Computed properties of Rb2TiSb2 (Ibam)

The starting structure is a guess, made by putting other elements into another crystal's structure, and relaxing or resizing it with learned potentials.

The geometry is from HSE06 (our DFT code, 420 eV cutoff) under symmetry constraints. Single-point runs followed with LAK (VASP). Values from r2SCAN (our DFT code) and the machine-learned potential PET-OMat-S follow a separate relaxation.

Computing times, on virtual CPUs of a shared AMD EPYC server
Method | k-points | One run
HSE06 (our DFT code) | 5×5×5 | 2.1 min on 8 CPUs
HSE06 (VASP) | 2×2×2 | not given
r2SCAN (our DFT code) | 5×5×5 | 1.8 min on 1 CPU
LAK (VASP) | 5×5×5 | not given
mTASK (VASP) | 5×5×5 | not given
r2SCAN50 (VASP) | 3×3×3 | not given
PET-OMat-S | n/a | under 1 s on 1 CPU
One run is the wall time to compute the 10-atom cell from scratch, at fixed geometry with those k-points, plus any analysis of its bands, orbitals and charges, which differs between methods. Semilocal runs correct the energies, forces and stresses of HSE06 (VASP) for a coarse k-mesh, and a single run's time leaves them out.

Spin-orbit coupling is left out of the properties listed below, though the crystal holds Sb.

Property | Method and value
Band gap (eV) | HSE06 gives 0.68, r2SCAN gives 0.37, LAK gives 0.35
Formation energy (eV/atom) | HSE06 gives −0.525, r2SCAN gives −0.605, PET-OMat-S gives −0.442
Volume per atom (Å³) | HSE06 gives 41.11, r2SCAN gives 41.07, PET-OMat-S gives 41.63
Bulk modulus (GPa) | PET-OMat-S gives 16
Harmonic-mean electron mass (m_e) | r2SCAN gives 1.469
Harmonic-mean hole mass (m_e) | r2SCAN gives 0.35
Shear modulus (GPa) | PET-OMat-S gives 6

In HSE06 the gap is nearly direct; the valence edge is mainly Sb p. r2SCAN50 typically makes a semiconductor's gap 2.2 eV too wide. The hybrid r2SCAN50 in the program VASP disagrees on the band gap, giving 2.68 eV.

At 0 K, PBEsol in our DFT code finds no imaginary vibration at the zone centre.

The crystal is orthorhombic (Ibam). Its primitive cell in extended XYZ format, in Å:
10
Lattice="-3.9337 7.4692 3.4975 3.9337 -7.4692 3.4975 3.9337 7.4692 -3.4975" pbc="T T T"
Ti 0 0 5.246
Ti 0 0 1.749
Rb 1.265 5.245 3.498
Rb 2.669 2.224 0
Rb 1.265 9.693 0
Rb 2.669 -2.224 3.498
Sb 1.389 1.48 3.498
Sb 2.544 5.99 0
Sb -2.544 5.99 3.498
Sb 6.478 1.48 0